Relaxed surfaces of VAsO5 (P4/n)

Miller indices refer to the conventional cell with roughly a = 6.3 Å, c = 4.2 Å. A slab's termination, or an adsorbate's site, needn't be the most stable one. Unless it was free, the lattice is the bulk crystal's, which may come from another functional.

A (001) slab (4 As, 20 O and 4 V atoms), relaxed in r2SCAN:
28
Lattice="6.15 0 0 0 6.15 0 0 0 24.8311" pbc="T T F"
O 1.537 1.537 7.293
V 1.537 1.537 8.843
O 3.333 1.069 9.212
O 5.892 2.006 9.212
O 2.006 3.333 9.212
O 1.069 5.892 9.212
As 4.612 1.537 10.188
As 1.537 4.612 10.188
O 5.055 0.236 11.163
O 4.17 2.839 11.163
O 0.236 4.17 11.163
O 2.839 5.055 11.163
V 4.612 4.612 11.58
O 1.537 1.537 11.676
O 4.612 4.612 13.155
V 1.537 1.537 13.251
O 3.311 1.095 13.668
O 5.914 1.98 13.668
O 1.98 3.311 13.668
O 1.095 5.914 13.668
As 4.612 1.537 14.643
As 1.537 4.612 14.643
O 5.081 0.258 15.62
O 4.144 2.817 15.62
O 0.258 4.144 15.62
O 2.817 5.081 15.62
V 4.612 4.612 15.988
O 4.612 4.612 17.538

A (001) slab with H added as an adsorbate (4 As, 1 H, 20 O and 4 V atoms, net moment 1 μB), relaxed in r2SCAN with the first 14 atoms held:
29
Lattice="6.15 0 0 0 6.15 0 0 0 24.8311" pbc="T T F"
O 1.537 1.537 6.043
V 1.537 1.537 7.593
O 3.333 1.069 7.962
O 5.892 2.006 7.962
O 2.006 3.333 7.962
O 1.069 5.892 7.962
As 4.612 1.537 8.938
As 1.537 4.612 8.938
O 5.055 0.236 9.913
O 4.17 2.839 9.913
O 0.236 4.17 9.913
O 2.839 5.055 9.913
V 4.612 4.612 10.33
O 1.537 1.537 10.426
O 4.624 4.619 11.906
V 1.538 1.597 12.001
O 3.305 1.037 12.507
O 5.895 2.142 12.485
O 2.113 3.374 12.495
O 1.005 5.983 12.744
As 4.582 1.636 13.369
As 1.63 4.595 13.511
H 6.074 0.056 13.641
O 5.234 0.24 14.237
O 0.33 4.134 14.502
O 2.919 5.082 14.487
O 4.162 2.732 14.573
V 4.666 4.516 14.874
O 4.677 4.642 16.419

A (001) slab with H added as an adsorbate (4 As, 1 H, 20 O and 4 V atoms, net moment 1 μB), relaxed in r2SCAN with the first 14 atoms held:
29
Lattice="6.15 0 0 0 6.15 0 0 0 24.8311" pbc="T T F"
O 1.537 1.537 6.043
V 1.537 1.537 7.593
O 3.333 1.069 7.962
O 5.892 2.006 7.962
O 2.006 3.333 7.962
O 1.069 5.892 7.962
As 4.612 1.537 8.938
As 1.537 4.612 8.938
O 5.055 0.236 9.913
O 4.17 2.839 9.913
O 0.236 4.17 9.913
O 2.839 5.055 9.913
V 4.612 4.612 10.33
O 1.537 1.537 10.426
O 4.614 4.615 11.908
V 1.545 1.542 12
O 3.34 1.004 12.437
O 5.897 2.091 12.462
O 2.06 3.301 12.499
O 1.031 5.931 12.505
As 4.659 1.428 13.333
As 1.544 4.613 13.421
O 0.252 4.113 14.396
O 2.845 5.085 14.391
O 5.154 0.322 14.489
O 4.106 2.683 14.508
V 4.647 4.68 14.82
H 4.147 2.253 15.377
O 4.618 4.586 16.379

A (001) slab with H added as an adsorbate (4 As, 1 H, 20 O and 4 V atoms, net moment 1 μB), relaxed in r2SCAN with the first 14 atoms held:
29
Lattice="6.15 0 0 0 6.15 0 0 0 24.8311" pbc="T T F"
O 1.537 1.537 6.043
V 1.537 1.537 7.593
O 3.333 1.069 7.962
O 5.892 2.006 7.962
O 2.006 3.333 7.962
O 1.069 5.892 7.962
As 4.612 1.537 8.938
As 1.537 4.612 8.938
O 5.055 0.236 9.913
O 4.17 2.839 9.913
O 0.236 4.17 9.913
O 2.839 5.055 9.913
V 4.612 4.612 10.33
O 1.537 1.537 10.426
O 4.662 4.525 11.923
V 1.539 1.56 12.008
H 5.52 3.015 12.254
O 3.293 1.011 12.536
O 5.769 2.102 12.535
O 1.953 3.37 12.553
O 0.958 5.989 12.601
As 1.501 4.678 13.497
As 4.457 1.533 13.589
O 5.084 0.314 14.522
O 4.059 2.844 14.538
O 0.195 4.192 14.476
O 2.791 5.123 14.501
V 4.573 4.647 14.895
O 4.58 4.658 16.444

A (001) slab (4 As, 20 O and 4 V atoms), relaxed in HSE06+D4 with the first 14 atoms held:
28
Lattice="6.15 0 0 0 6.15 0 0 0 24.8311" pbc="T T F"
O 1.537 1.537 6.043
V 1.537 1.537 7.593
O 3.333 1.069 7.962
O 5.892 2.006 7.962
O 2.006 3.333 7.962
O 1.069 5.892 7.962
As 4.612 1.537 8.938
As 1.537 4.612 8.938
O 5.055 0.236 9.913
O 4.17 2.839 9.913
O 0.236 4.17 9.913
O 2.839 5.055 9.913
V 4.612 4.612 10.33
O 1.537 1.537 10.426
O 4.612 4.612 11.879
V 1.537 1.537 11.979
O 3.304 1.119 12.397
O 5.921 1.956 12.397
O 1.956 3.304 12.397
O 1.119 5.921 12.397
As 4.612 1.537 13.36
As 1.537 4.612 13.36
O 5.054 0.251 14.328
O 4.171 2.824 14.328
O 0.251 4.171 14.328
O 2.824 5.054 14.328
V 4.612 4.612 14.701
O 4.612 4.612 16.232

A (001) slab with H added as an adsorbate (4 As, 1 H, 20 O and 4 V atoms, net moment 1 μB), relaxed in HSE06+D4 with the first 14 atoms held:
29
Lattice="6.15 0 0 0 6.15 0 0 0 24.8311" pbc="T T F"
O 1.537 1.537 6.043
V 1.537 1.537 7.593
O 3.333 1.069 7.962
O 5.892 2.006 7.962
O 2.006 3.333 7.962
O 1.069 5.892 7.962
As 4.612 1.537 8.938
As 1.537 4.612 8.938
O 5.055 0.236 9.913
O 4.17 2.839 9.913
O 0.236 4.17 9.913
O 2.839 5.055 9.913
V 4.612 4.612 10.33
O 1.537 1.537 10.426
O 4.626 4.619 11.883
V 1.537 1.593 11.986
O 3.303 1.035 12.543
O 5.892 2.145 12.512
O 2.114 3.375 12.524
O 1.017 5.984 12.787
As 4.591 1.615 13.365
As 1.637 4.598 13.512
H 6.088 0.057 13.676
O 5.225 0.222 14.238
O 0.332 4.175 14.523
O 2.943 5.033 14.495
O 4.216 2.72 14.588
V 4.675 4.479 14.859
O 4.677 4.616 16.385
